Relaxed structures from a DFT study of an adlayer of Al(CH3) on Al-terminated γ-TiAl(110)

They can include metastable forms and reference structures, such as a clean host or a free molecule. Learned potentials proposed many of the starting structures, and made any amorphous part.

A slab (Al56C8H24Ti36), relaxed in rev-vdW-DF2 with the first 48 atoms held:
124
Lattice="12.1905 0 0 -4.0635 11.2331 0 0 0 27.5" pbc="T T F"
Al 0 1.404 6
Al 4.064 1.404 6
Al 8.127 1.404 6
Al 0 4.212 6
Al 4.064 4.212 6
Al 8.127 4.212 6
Al 0 7.021 6
Al 4.064 7.021 6
Al 8.127 7.021 6
Al 0 9.829 6
Al 4.064 9.829 6
Al 8.127 9.829 6
Ti 2.032 0 7.404
Ti 6.095 0 7.404
Ti 10.159 0 7.404
Ti 2.032 2.808 7.404
Ti 6.095 2.808 7.404
Ti 10.159 2.808 7.404
Ti -2.032 5.617 7.404
Ti 2.032 5.617 7.404
Ti 6.095 5.617 7.404
Ti -2.032 8.425 7.404
Ti 2.032 8.425 7.404
Ti 6.095 8.425 7.404
Al 0 1.404 8.808
Al 4.064 1.404 8.808
Al 8.127 1.404 8.808
Al 0 4.212 8.808
Al 4.064 4.212 8.808
Al 8.127 4.212 8.808
Al 0 7.021 8.808
Al 4.064 7.021 8.808
Al 8.127 7.021 8.808
Al 0 9.829 8.808
Al 4.064 9.829 8.808
Al 8.127 9.829 8.808
Ti 2.032 0 10.212
Ti 6.095 0 10.212
Ti 10.159 0 10.212
Ti 2.032 2.808 10.212
Ti 6.095 2.808 10.212
Ti 10.159 2.808 10.212
Ti -2.032 5.617 10.212
Ti 2.032 5.617 10.212
Ti 6.095 5.617 10.212
Ti -2.032 8.425 10.212
Ti 2.032 8.425 10.212
Ti 6.095 8.425 10.212
Al -0.009 1.41 11.605
Al 4.07 1.396 11.597
Al 8.126 1.389 11.607
Al -0.002 4.214 11.593
Al 4.079 4.201 11.607
Al 8.114 4.23 11.609
Al 0.009 7.009 11.618
Al 4.07 7.032 11.618
Al 8.118 7.023 11.61
Al -0.005 9.832 11.614
Al 4.065 9.825 11.605
Al 8.129 9.822 11.616
Ti 2.03 0.038 12.979
Ti 6.123 2.747 13.011
Ti 10.119 2.873 12.987
Ti 2.051 5.552 12.979
Ti 6.079 5.659 13.019
Ti -2.035 8.387 12.974
Ti 2.032 8.444 12.971
Ti 6.094 11.216 12.971
Ti 2.039 2.798 13.085
Ti -2.026 5.618 13.141
Ti 6.108 8.445 13.2
Ti 2.024 11.213 13.156
Al -0.155 1.399 14.285
Al 8.302 1.419 14.303
Al 4.041 1.456 14.261
Al 0.017 4.126 14.25
Al 4.219 4.177 14.298
Al 7.947 4.168 14.305
Al 8.15 6.936 14.288
Al 0.187 6.977 14.331
Al 3.886 6.984 14.314
Al -0.175 9.843 14.32
Al 4.052 9.832 14.28
Al 8.307 9.797 14.328
Al 1.97 0.505 15.582
Al 2.079 5.048 15.58
Al -1.946 7.819 15.578
Al 1.951 9.02 15.58
Al 6.17 10.61 15.573
Al 6.152 0.875 15.681
Al 10.109 4.721 15.667
Al 6.03 7.447 15.704
C 6.104 10.812 17.547
C 2.081 0.615 17.555
C 6.185 1.363 17.597
C 10.047 4.253 17.587
C 2.025 4.955 17.556
C 6.02 7.036 17.64
C -2.066 7.941 17.559
C 2.049 8.9 17.562
H 6.081 2.455 17.7
H 10.162 3.164 17.707
H 10.208 0.647 17.815
H 6.07 5.945 17.793
H 2.443 1.612 17.853
H 1.771 3.932 17.877
H 2.256 7.862 17.867
H -2.433 8.937 17.851
H 1.102 0.451 18.032
H 9.087 4.545 18.042
H 2.994 5.223 18.004
H 1.257 5.631 17.963
H 9.432 7.192 17.97
H -1.082 7.79 18.03
H 1.101 9.21 18.029
H 2.849 9.537 17.969
H 6.954 10.308 18.032
H 5.178 10.391 17.97
H -1.276 11.104 17.954
H 5.36 0.887 18.149
H 7.133 1.065 18.072
H -1.335 4.747 18.148
H 5.1 7.406 18.12
H 6.879 7.494 18.153

A slab (Al58C10H30Ti36), relaxed in rev-vdW-DF2 with the first 48 atoms held:
134
Lattice="12.1905 0 0 -4.0635 11.2331 0 0 0 27.5" pbc="T T F"
Al 0 1.404 6
Al 4.064 1.404 6
Al 8.127 1.404 6
Al 0 4.212 6
Al 4.064 4.212 6
Al 8.127 4.212 6
Al 0 7.021 6
Al 4.064 7.021 6
Al 8.127 7.021 6
Al 0 9.829 6
Al 4.064 9.829 6
Al 8.127 9.829 6
Ti 2.032 0 7.404
Ti 6.095 0 7.404
Ti 10.159 0 7.404
Ti 2.032 2.808 7.404
Ti 6.095 2.808 7.404
Ti 10.159 2.808 7.404
Ti -2.032 5.617 7.404
Ti 2.032 5.617 7.404
Ti 6.095 5.617 7.404
Ti -2.032 8.425 7.404
Ti 2.032 8.425 7.404
Ti 6.095 8.425 7.404
Al 0 1.404 8.808
Al 4.064 1.404 8.808
Al 8.127 1.404 8.808
Al 0 4.212 8.808
Al 4.064 4.212 8.808
Al 8.127 4.212 8.808
Al 0 7.021 8.808
Al 4.064 7.021 8.808
Al 8.127 7.021 8.808
Al 0 9.829 8.808
Al 4.064 9.829 8.808
Al 8.127 9.829 8.808
Ti 2.032 0 10.212
Ti 6.095 0 10.212
Ti 10.159 0 10.212
Ti 2.032 2.808 10.212
Ti 6.095 2.808 10.212
Ti 10.159 2.808 10.212
Ti -2.032 5.617 10.212
Ti 2.032 5.617 10.212
Ti 6.095 5.617 10.212
Ti -2.032 8.425 10.212
Ti 2.032 8.425 10.212
Ti 6.095 8.425 10.212
Al -0.009 1.418 11.598
Al 4.062 1.398 11.577
Al 8.135 1.382 11.569
Al 0.005 4.224 11.581
Al 4.055 4.231 11.606
Al 8.129 4.204 11.593
Al 0.02 7.012 11.641
Al 4.048 7.034 11.617
Al 8.127 7.02 11.596
Al 0.006 9.822 11.612
Al 4.058 9.825 11.638
Al 8.128 9.836 11.6
Ti 6.096 2.772 12.911
Ti 2.024 0.046 12.954
Ti 2.041 2.849 13.012
Ti 10.141 2.799 13.037
Ti 6.097 5.622 12.955
Ti 10.14 5.591 13.043
Ti -2.042 8.401 12.957
Ti 6.127 8.446 13.039
Ti 10.182 0.001 13.128
Ti 2.014 11.218 13.098
Ti 2.055 5.62 13.224
Ti 2.017 8.435 13.227
Al 4.026 1.403 14.232
Al 8.089 1.41 14.181
Al -0.052 4.176 14.196
Al 0.066 1.484 14.272
Al 4.255 4.177 14.301
Al 7.986 4.16 14.29
Al -0.108 6.954 14.339
Al 8.123 7.009 14.308
Al 4.193 7.07 14.265
Al -0.197 9.815 14.284
Al 4.111 9.879 14.329
Al 8.279 9.882 14.299
Al 2.039 0.309 15.616
Al 6.074 2.236 15.573
Al 2.066 4.097 15.63
Al 10.088 5.007 15.639
Al 6.131 5.874 15.62
Al -2.083 8.145 15.638
Al 10.142 0.897 15.673
Al 2.072 7.084 15.716
Al 6.214 9.085 15.657
Al 1.929 10.139 15.673
C 6.321 2.402 17.531
C 2.25 0.353 17.584
C 9.84 1.254 17.597
C 1.737 3.738 17.555
C 10.37 4.757 17.584
C 5.875 5.807 17.585
C -2.219 8.154 17.62
C 6.405 9.166 17.639
C 1.674 10.291 17.64
H 9.317 2.208 17.736
H 1.125 2.834 17.682
C 2.395 7.049 17.684
H 6.923 3.293 17.759
H -1.319 3.8 17.776
H 5.266 4.928 17.84
H 2.823 1.243 17.877
H 6.856 1.527 17.922
H 5.344 6.698 17.941
H -2.769 9.045 17.949
H -1.26 10.702 17.925
H 1.115 11.203 17.885
H 9.213 0.459 18.026
H 1.189 4.58 17.999
H -1.176 5.558 17.973
H 2.941 6.143 17.978
H 9.424 7.271 17.976
H 2.993 7.921 17.986
H 6.977 8.295 17.987
H 1.103 9.431 18.018
H 6.947 10.069 17.951
H 1.281 0.38 18.106
H 5.363 2.487 18.067
H 2.67 3.605 18.125
H 6.832 5.732 18.125
H -1.226 8.161 18.096
H 5.427 9.163 18.144
H 10.781 1.289 18.169
H 9.426 4.77 18.151
H 2.633 10.323 18.182
H 1.452 7.074 18.254

A slab (Al58C10H30Ti36), relaxed in rev-vdW-DF2 with the first 48 atoms held:
134
Lattice="12.1905 0 0 -4.0635 11.2331 0 0 0 27.5" pbc="T T F"
Al 0 1.404 6
Al 4.064 1.404 6
Al 8.127 1.404 6
Al 0 4.212 6
Al 4.064 4.212 6
Al 8.127 4.212 6
Al 0 7.021 6
Al 4.064 7.021 6
Al 8.127 7.021 6
Al 0 9.829 6
Al 4.064 9.829 6
Al 8.127 9.829 6
Ti 2.032 0 7.404
Ti 6.095 0 7.404
Ti 10.159 0 7.404
Ti 2.032 2.808 7.404
Ti 6.095 2.808 7.404
Ti 10.159 2.808 7.404
Ti -2.032 5.617 7.404
Ti 2.032 5.617 7.404
Ti 6.095 5.617 7.404
Ti -2.032 8.425 7.404
Ti 2.032 8.425 7.404
Ti 6.095 8.425 7.404
Al 0 1.404 8.808
Al 4.064 1.404 8.808
Al 8.127 1.404 8.808
Al 0 4.212 8.808
Al 4.064 4.212 8.808
Al 8.127 4.212 8.808
Al 0 7.021 8.808
Al 4.064 7.021 8.808
Al 8.127 7.021 8.808
Al 0 9.829 8.808
Al 4.064 9.829 8.808
Al 8.127 9.829 8.808
Ti 2.032 0 10.212
Ti 6.095 0 10.212
Ti 10.159 0 10.212
Ti 2.032 2.808 10.212
Ti 6.095 2.808 10.212
Ti 10.159 2.808 10.212
Ti -2.032 5.617 10.212
Ti 2.032 5.617 10.212
Ti 6.095 5.617 10.212
Ti -2.032 8.425 10.212
Ti 2.032 8.425 10.212
Ti 6.095 8.425 10.212
Al -0.02 1.414 11.642
Al 4.064 1.407 11.597
Al 8.143 1.393 11.62
Al -0.004 4.199 11.58
Al 4.061 4.221 11.593
Al 8.135 4.196 11.604
Al 0.008 7.007 11.597
Al 4.056 7.044 11.569
Al 8.127 7.029 11.579
Al -0.002 9.822 11.599
Al 4.072 9.832 11.638
Al 8.12 9.837 11.614
Ti 6.093 5.657 12.918
Ti 2.044 0.026 12.961
Ti 2.053 2.831 13.05
Ti 6.094 2.809 12.953
Ti 2.047 5.625 13.036
Ti 10.152 5.576 13.005
Ti -2.023 8.383 12.953
Ti 2.002 11.211 13.025
Ti 2.008 8.425 13.117
Ti 6.114 8.441 13.111
Ti 10.133 2.806 13.223
Ti 6.107 11.227 13.234
Al 0.051 4.248 14.193
Al 4.088 7.016 14.18
Al 8.18 7.02 14.235
Al 4.088 1.421 14.311
Al 7.983 1.358 14.274
Al 0.104 1.471 14.341
Al 4.198 4.273 14.289
Al 7.942 4.256 14.296
Al -0.069 6.943 14.273
Al -0.141 9.78 14.302
Al 4.009 9.777 14.333
Al 8.324 9.847 14.284
Al 2.093 0.306 15.638
Al 6.062 2.636 15.622
Al 2.098 3.429 15.645
Al 10.128 4.356 15.627
Al 6.116 6.255 15.575
Al -2.034 8.159 15.617
Al 10.109 1.367 15.719
Al 2.042 7.573 15.671
Al 6.197 9.554 15.68
Al 1.917 10.632 15.652
C 10.456 4.728 17.549
C 5.842 6.089 17.53
C 2.224 0.315 17.621
C 6.31 2.701 17.588
C 1.82 3.708 17.585
C 2.321 7.227 17.6
C -2.235 8.113 17.586
C 6.466 9.413 17.647
C 1.74 10.566 17.635
C 9.796 1.415 17.689
H 5.23 5.202 17.747
H -1.123 5.633 17.669
H 6.91 3.585 17.848
H 1.317 4.668 17.764
H 2.841 6.272 17.751
H 6.848 1.814 17.943
H 5.306 6.967 17.911
H 9.382 7.224 17.882
H 7.024 8.501 17.893
H -2.785 8.998 17.931
H 5.235 0.208 17.981
H 9.199 0.545 17.998
H 2.767 1.202 17.974
H 9.251 2.322 17.979
H 1.179 2.912 17.99
H -1.188 3.889 18
H 2.945 8.024 18.031
H 1.201 9.667 17.96
H 7.044 10.273 18.014
H -1.287 10.661 17.959
H 1.229 0.309 18.093
H 5.351 2.766 18.126
H 2.766 3.705 18.15
H 9.521 4.867 18.115
H 6.791 5.997 18.081
H -1.264 8.083 18.104
H 2.722 10.573 18.132
H 1.375 7.197 18.162
H 5.513 9.388 18.197
H 10.742 1.393 18.254

A slab (Al58C10H30Ti36), relaxed in rev-vdW-DF2 with the first 48 atoms held:
134
Lattice="12.1905 0 0 -4.0635 11.2331 0 0 0 27.5" pbc="T T F"
Al 0 1.404 6
Al 4.064 1.404 6
Al 8.127 1.404 6
Al 0 4.212 6
Al 4.064 4.212 6
Al 8.127 4.212 6
Al 0 7.021 6
Al 4.064 7.021 6
Al 8.127 7.021 6
Al 0 9.829 6
Al 4.064 9.829 6
Al 8.127 9.829 6
Ti 2.032 0 7.404
Ti 6.095 0 7.404
Ti 10.159 0 7.404
Ti 2.032 2.808 7.404
Ti 6.095 2.808 7.404
Ti 10.159 2.808 7.404
Ti -2.032 5.617 7.404
Ti 2.032 5.617 7.404
Ti 6.095 5.617 7.404
Ti -2.032 8.425 7.404
Ti 2.032 8.425 7.404
Ti 6.095 8.425 7.404
Al 0 1.404 8.808
Al 4.064 1.404 8.808
Al 8.127 1.404 8.808
Al 0 4.212 8.808
Al 4.064 4.212 8.808
Al 8.127 4.212 8.808
Al 0 7.021 8.808
Al 4.064 7.021 8.808
Al 8.127 7.021 8.808
Al 0 9.829 8.808
Al 4.064 9.829 8.808
Al 8.127 9.829 8.808
Ti 2.032 0 10.212
Ti 6.095 0 10.212
Ti 10.159 0 10.212
Ti 2.032 2.808 10.212
Ti 6.095 2.808 10.212
Ti 10.159 2.808 10.212
Ti -2.032 5.617 10.212
Ti 2.032 5.617 10.212
Ti 6.095 5.617 10.212
Ti -2.032 8.425 10.212
Ti 2.032 8.425 10.212
Ti 6.095 8.425 10.212
Al -0.018 1.42 11.637
Al 4.067 1.4 11.593
Al 8.14 1.395 11.613
Al -0.001 4.206 11.603
Al 4.06 4.222 11.616
Al 8.133 4.204 11.622
Al 0.012 6.994 11.597
Al 4.057 7.031 11.585
Al 8.124 7.019 11.575
Al -0.001 9.818 11.585
Al 4.069 9.835 11.604
Al 8.123 9.847 11.593
Ti -2.036 8.383 12.905
Ti 2.038 0.02 12.956
Ti 6.09 2.796 12.954
Ti 6.09 5.656 12.968
Ti 6.12 8.476 13.007
Ti 2.008 11.185 13.023
Ti 2.059 2.812 13.07
Ti 10.149 5.604 13.081
Ti 2.016 8.407 13.062
Ti 10.171 0.004 13.22
Ti 10.13 2.812 13.205
Ti 2.06 5.614 13.157
Al 0.024 4.234 14.229
Al 8.091 7.025 14.228
Al 4.161 7.095 14.22
Al 7.984 1.339 14.266
Al 0.084 1.45 14.324
Al 4.108 1.387 14.291
Al 7.96 4.202 14.331
Al 4.208 4.254 14.34
Al -0.049 7.006 14.254
Al -0.166 9.773 14.261
Al 4.015 9.784 14.263
Al 8.34 9.811 14.259
Al 2.089 0.385 15.613
Al 6.066 2.592 15.64
Al 6.109 5.9 15.627
Al -2.071 7.91 15.579
Al 6.186 9.768 15.632
Al 1.914 10.618 15.626
Al 10.095 1.504 15.71
Al 2.085 3.596 15.663
Al 10.115 4.605 15.662
Al 2.076 6.651 15.678
C -2.269 8.083 17.542
C 2.255 0.291 17.587
C 6.263 2.564 17.615
C 1.774 3.637 17.628
C 10.469 4.754 17.613
C 5.912 5.989 17.595
C 2.346 7.003 17.608
C 6.404 9.413 17.572
C 1.732 10.405 17.587
C 9.781 1.459 17.679
H 6.961 8.484 17.745
H -1.085 5.628 17.814
H 2.909 7.936 17.751
H -2.817 9.003 17.787
H 1.196 9.474 17.816
H 6.786 1.658 17.946
H 1.14 2.786 17.918
H 6.859 3.43 17.936
H 1.261 4.556 17.938
H 5.321 5.132 17.947
H 5.378 6.904 17.882
H 9.345 7.235 17.938
H -1.255 10.616 17.865
H 5.216 0.007 18.003
H 9.182 0.579 17.954
H 2.813 1.154 17.973
H 9.234 2.355 18
H -1.197 3.863 17.979
H 6.972 10.236 18.03
H 1.273 0.265 18.084
H 5.286 2.607 18.122
H 6.883 5.975 18.113
H 2.928 6.184 18.055
H -1.298 8.109 18.06
H 5.438 9.34 18.096
H 2.706 10.374 18.099
H 10.725 1.415 18.246
H 2.72 3.569 18.189
H 9.542 4.867 18.197
H 1.397 7.086 18.16

A slab (Al58C10H30Ti36), relaxed in rev-vdW-DF2 with the first 48 atoms held:
134
Lattice="12.1905 0 0 -4.0635 11.2331 0 0 0 27.5" pbc="T T F"
Al 0 1.404 6
Al 4.064 1.404 6
Al 8.127 1.404 6
Al 0 4.212 6
Al 4.064 4.212 6
Al 8.127 4.212 6
Al 0 7.021 6
Al 4.064 7.021 6
Al 8.127 7.021 6
Al 0 9.829 6
Al 4.064 9.829 6
Al 8.127 9.829 6
Ti 2.032 0 7.404
Ti 6.095 0 7.404
Ti 10.159 0 7.404
Ti 2.032 2.808 7.404
Ti 6.095 2.808 7.404
Ti 10.159 2.808 7.404
Ti -2.032 5.617 7.404
Ti 2.032 5.617 7.404
Ti 6.095 5.617 7.404
Ti -2.032 8.425 7.404
Ti 2.032 8.425 7.404
Ti 6.095 8.425 7.404
Al 0 1.404 8.808
Al 4.064 1.404 8.808
Al 8.127 1.404 8.808
Al 0 4.212 8.808
Al 4.064 4.212 8.808
Al 8.127 4.212 8.808
Al 0 7.021 8.808
Al 4.064 7.021 8.808
Al 8.127 7.021 8.808
Al 0 9.829 8.808
Al 4.064 9.829 8.808
Al 8.127 9.829 8.808
Ti 2.032 0 10.212
Ti 6.095 0 10.212
Ti 10.159 0 10.212
Ti 2.032 2.808 10.212
Ti 6.095 2.808 10.212
Ti 10.159 2.808 10.212
Ti -2.032 5.617 10.212
Ti 2.032 5.617 10.212
Ti 6.095 5.617 10.212
Ti -2.032 8.425 10.212
Ti 2.032 8.425 10.212
Ti 6.095 8.425 10.212
Al 0.01 1.408 11.642
Al 4.057 1.413 11.611
Al 8.124 1.398 11.591
Al 0.015 4.204 11.624
Al 4.041 4.22 11.635
Al 8.125 4.219 11.604
Al 0.011 7.006 11.604
Al 4.057 7.005 11.592
Al 8.122 7.03 11.594
Al 0.006 9.838 11.587
Al 4.071 9.816 11.589
Al 8.121 9.851 11.563
Ti -2.032 8.47 12.914
Ti 6.101 2.834 12.959
Ti 10.123 2.789 13.003
Ti -2.036 5.626 12.958
Ti 2.031 8.388 13.018
Ti 6.106 8.43 13.029
Ti 2.054 11.196 12.955
Ti 2.054 0.013 13.109
Ti 10.139 -0.001 13.086
Ti 6.108 5.635 13.073
Ti 2.041 2.795 13.229
Ti 2.003 5.615 13.243
Al 4.114 7.064 14.223
Al 8.145 9.825 14.172
Al -0.069 1.354 14.35
Al 4.263 1.426 14.28
Al 8.005 1.372 14.29
Al -0.167 4.174 14.283
Al 8.167 4.239 14.341
Al 4.146 4.269 14.316
Al -0.182 7.081 14.285
Al 8.257 7.098 14.287
Al 0.064 9.843 14.256
Al 4.023 9.765 14.257
Al 10.043 2.335 15.644
Al 6.149 3.182 15.63
Al 10.124 5.536 15.638
Al -2.012 9.085 15.573
Al 2.063 10.977 15.613
Al 2.135 1.092 15.673
Al 1.966 4.146 15.715
Al 6.186 6.259 15.664
Al 1.982 7.117 15.651
Al 6.124 10.508 15.662
C -2.281 8.92 17.53
C 2.514 0.947 17.623
C 9.786 2.25 17.618
C 5.863 3.144 17.597
C -1.808 5.585 17.604
C 5.913 6.568 17.6
C 2.131 7.574 17.576
C 6.442 10.199 17.591
C 2.34 10.995 17.573
C 1.622 4.12 17.679
H 7.026 9.282 17.742
H 3.129 0.058 17.819
H 5.846 7.641 17.819
H 3.111 8.03 17.782
H 9.271 8.054 17.754
H 6.949 0.67 17.864
H 9.246 1.342 17.917
H 5.328 2.225 17.87
H 9.19 3.118 17.935
H 5.25 3.996 17.919
H 4.97 6.105 17.926
H -1.163 6.435 17.868
H 1.35 8.286 17.883
H -2.782 9.816 17.918
H 2.946 10.129 17.871
H 3.067 1.83 17.971
H 1.113 3.189 17.965
H -1.319 4.669 17.954
H 0.973 4.958 17.963
H 7.025 11.036 18.004
H 9.428 5.697 18.141
H -1.33 8.797 18.071
H 1.397 10.964 18.14
H 1.597 0.863 18.228
H 10.744 2.273 18.16
H 6.812 3.171 18.153
H 6.73 6.141 18.203
H 2.044 6.681 18.207
H 5.508 10.12 18.168
H 2.552 4.191 18.267

A slab (Al60C12H36Ti36), relaxed in rev-vdW-DF2 with the first 48 atoms held:
144
Lattice="12.1905 0 0 -4.0635 11.2331 0 0 0 27.5" pbc="T T F"
Al 0 1.404 6
Al 4.064 1.404 6
Al 8.127 1.404 6
Al 0 4.212 6
Al 4.064 4.212 6
Al 8.127 4.212 6
Al 0 7.021 6
Al 4.064 7.021 6
Al 8.127 7.021 6
Al 0 9.829 6
Al 4.064 9.829 6
Al 8.127 9.829 6
Ti 2.032 0 7.404
Ti 6.095 0 7.404
Ti 10.159 0 7.404
Ti 2.032 2.808 7.404
Ti 6.095 2.808 7.404
Ti 10.159 2.808 7.404
Ti -2.032 5.617 7.404
Ti 2.032 5.617 7.404
Ti 6.095 5.617 7.404
Ti -2.032 8.425 7.404
Ti 2.032 8.425 7.404
Ti 6.095 8.425 7.404
Al 0 1.404 8.808
Al 4.064 1.404 8.808
Al 8.127 1.404 8.808
Al 0 4.212 8.808
Al 4.064 4.212 8.808
Al 8.127 4.212 8.808
Al 0 7.021 8.808
Al 4.064 7.021 8.808
Al 8.127 7.021 8.808
Al 0 9.829 8.808
Al 4.064 9.829 8.808
Al 8.127 9.829 8.808
Ti 2.032 0 10.212
Ti 6.095 0 10.212
Ti 10.159 0 10.212
Ti 2.032 2.808 10.212
Ti 6.095 2.808 10.212
Ti 10.159 2.808 10.212
Ti -2.032 5.617 10.212
Ti 2.032 5.617 10.212
Ti 6.095 5.617 10.212
Ti -2.032 8.425 10.212
Ti 2.032 8.425 10.212
Ti 6.095 8.425 10.212
Al -0.001 1.41 11.61
Al 4.062 1.413 11.62
Al 8.132 1.391 11.613
Al -0.003 4.215 11.599
Al 4.068 4.232 11.609
Al 8.127 4.201 11.625
Al 0.005 7.008 11.613
Al 4.062 7.027 11.61
Al 8.125 7.029 11.62
Al 0 9.817 11.625
Al 4.061 9.831 11.599
Al 8.132 9.849 11.609
Ti 2.05 -0.001 12.989
Ti 6.072 0.009 12.988
Ti 6.08 2.817 12.982
Ti 10.171 2.764 13.014
Ti 2.032 2.859 12.955
Ti 6.113 5.616 12.989
Ti 10.135 5.626 12.988
Ti -2.047 8.433 12.982
Ti 2.044 8.38 13.014
Ti 6.095 8.476 12.955
Ti 2.047 5.607 13.158
Ti 6.11 11.224 13.158
Al 8.057 1.396 14.339
Al 0.179 1.488 14.281
Al -0.144 4.246 14.255
Al -0.07 7.013 14.339
Al 4.242 7.104 14.281
Al 3.919 9.863 14.255
Al 3.934 1.413 14.417
Al 8.237 4.237 14.383
Al 4.137 4.3 14.384
Al 7.998 7.029 14.417
Al 0.11 9.854 14.383
Al 8.201 9.917 14.384
Al 2.025 3.508 15.597
Al 6.088 9.124 15.597
Al 10.206 0.954 15.684
Al 2.079 6.571 15.684
Al 6.02 0.547 15.761
Al 6.202 5.052 15.776
Al -2.107 6.164 15.761
Al -1.925 10.669 15.776
Al 4.753 2.823 16.624
Al 7.508 2.761 16.576
Al -0.619 8.378 16.576
Al 8.817 8.44 16.624
H 10.374 4.081 17.293
H 2.247 9.698 17.293
C 1.255 3.765 17.418
H 0.556 4.612 17.407
C 5.318 9.382 17.418
H 4.619 10.228 17.407
C 10.183 5.148 17.472
C 2.056 10.765 17.472
C 2.156 0.284 17.58
C 10.73 1.116 17.586
H 1.861 1.338 17.571
C 6.219 5.901 17.58
C 2.602 6.732 17.586
H 5.925 6.954 17.571
H 0.685 2.881 17.733
H 4.748 8.498 17.733
H 11.621 0.493 17.756
H 3.493 6.109 17.756
H 10.977 2.151 17.857
H 2.85 7.767 17.857
H 3.176 0.22 17.985
H 9.236 5.24 18.024
H 7.239 5.836 17.985
H 1.11 10.857 18.023
H -1.212 5.54 18.122
H 2.852 11.156 18.122
H 2.026 3.968 18.171
H 6.089 9.584 18.171
H 9.934 0.771 18.259
H 5.554 5.363 18.27
H 1.807 6.388 18.259
H -2.572 10.979 18.27
C 7.969 2.769 18.514
C -0.158 8.386 18.514
C 4.335 2.842 18.578
C 8.399 8.459 18.578
H 9.024 2.951 18.742
H 0.897 8.568 18.742
H 3.43 2.281 18.842
H 7.495 7.897 18.842
H 7.677 1.809 18.968
H 7.374 3.559 19
H 4.225 3.868 18.962
H -0.45 7.425 18.968
H -0.752 9.176 19
H 8.287 9.484 18.962
H 5.185 2.379 19.104
H 9.249 7.997 19.104

A slab (Al60C12H36Ti36), relaxed in rev-vdW-DF2 with the first 48 atoms held:
144
Lattice="12.1905 0 0 -4.0635 11.2331 0 0 0 27.5" pbc="T T F"
Al 0 1.404 6
Al 4.064 1.404 6
Al 8.127 1.404 6
Al 0 4.212 6
Al 4.064 4.212 6
Al 8.127 4.212 6
Al 0 7.021 6
Al 4.064 7.021 6
Al 8.127 7.021 6
Al 0 9.829 6
Al 4.064 9.829 6
Al 8.127 9.829 6
Ti 2.032 0 7.404
Ti 6.095 0 7.404
Ti 10.159 0 7.404
Ti 2.032 2.808 7.404
Ti 6.095 2.808 7.404
Ti 10.159 2.808 7.404
Ti -2.032 5.617 7.404
Ti 2.032 5.617 7.404
Ti 6.095 5.617 7.404
Ti -2.032 8.425 7.404
Ti 2.032 8.425 7.404
Ti 6.095 8.425 7.404
Al 0 1.404 8.808
Al 4.064 1.404 8.808
Al 8.127 1.404 8.808
Al 0 4.212 8.808
Al 4.064 4.212 8.808
Al 8.127 4.212 8.808
Al 0 7.021 8.808
Al 4.064 7.021 8.808
Al 8.127 7.021 8.808
Al 0 9.829 8.808
Al 4.064 9.829 8.808
Al 8.127 9.829 8.808
Ti 2.032 0 10.212
Ti 6.095 0 10.212
Ti 10.159 0 10.212
Ti 2.032 2.808 10.212
Ti 6.095 2.808 10.212
Ti 10.159 2.808 10.212
Ti -2.032 5.617 10.212
Ti 2.032 5.617 10.212
Ti 6.095 5.617 10.212
Ti -2.032 8.425 10.212
Ti 2.032 8.425 10.212
Ti 6.095 8.425 10.212
Al -0.002 1.409 11.609
Al 4.062 1.411 11.621
Al 8.132 1.391 11.613
Al -0.004 4.214 11.599
Al 4.069 4.231 11.609
Al 8.127 4.2 11.626
Al 0.006 7.008 11.613
Al 4.061 7.025 11.609
Al 8.126 7.027 11.621
Al 0 9.817 11.627
Al 4.06 9.831 11.599
Al 8.132 9.847 11.609
Ti 6.073 0.007 12.991
Ti 6.08 2.815 12.982
Ti 10.171 2.763 13.016
Ti 2.03 2.855 12.951
Ti 6.113 5.614 12.99
Ti 10.136 5.624 12.99
Ti -2.047 8.432 12.981
Ti 2.044 8.379 13.016
Ti 6.094 8.472 12.951
Ti -2.014 11.23 12.99
Ti 2.046 5.604 13.154
Ti 6.11 11.221 13.153
Al 8.058 1.393 14.339
Al 0.175 1.484 14.279
Al -0.139 4.245 14.257
Al -0.069 7.01 14.339
Al 4.238 7.101 14.28
Al 3.925 9.862 14.257
Al 3.935 1.411 14.418
Al 8.237 4.236 14.384
Al 4.135 4.298 14.385
Al 7.999 7.028 14.418
Al 0.11 9.853 14.385
Al 8.197 9.914 14.385
Al 2.03 3.473 15.593
Al 6.094 9.086 15.594
Al 10.204 0.936 15.684
Al 2.078 6.551 15.685
Al 6.021 0.543 15.765
Al 6.2 5.051 15.775
Al -2.105 6.16 15.765
Al -1.927 10.668 15.776
Al 4.755 2.822 16.627
Al 7.51 2.759 16.574
Al -0.617 8.376 16.575
Al 8.819 8.438 16.628
H 10.371 4.073 17.297
H 2.244 9.69 17.297
C 1.227 3.718 17.401
H 0.567 4.595 17.398
C 5.291 9.332 17.403
H 4.626 10.206 17.398
C 10.19 5.142 17.475
C 2.062 10.759 17.476
C 2.158 0.279 17.583
C 10.712 1.066 17.592
H 1.853 1.33 17.582
C 6.224 5.892 17.584
C 2.586 6.684 17.593
H 5.916 6.942 17.586
H 0.608 2.851 17.664
H 4.679 8.463 17.672
H 11.604 0.445 17.759
H 3.477 6.061 17.762
H 10.952 2.097 17.884
H 2.828 7.715 17.881
H 3.183 0.223 17.976
H 9.25 5.243 18.037
H 7.249 5.838 17.976
H 1.122 10.859 18.037
H -1.195 5.528 18.117
H 2.867 11.146 18.118
H 1.981 3.861 18.183
H 6.048 9.484 18.182
H 9.913 0.707 18.253
H 5.574 5.343 18.279
H 1.787 6.328 18.256
H -2.557 10.966 18.278
C 7.977 2.766 18.511
C -0.15 8.383 18.512
C 4.337 2.857 18.581
C 8.401 8.471 18.581
H 9.038 2.918 18.734
H 0.91 8.536 18.735
H 3.471 2.242 18.856
H 4.158 3.881 18.944
H 7.532 7.861 18.855
H 8.229 9.495 18.946
H 7.659 1.817 18.971
H 7.409 3.576 18.994
H -0.466 7.433 18.97
H -0.721 9.191 18.996
H 5.215 2.463 19.117
H -2.914 8.07 19.116
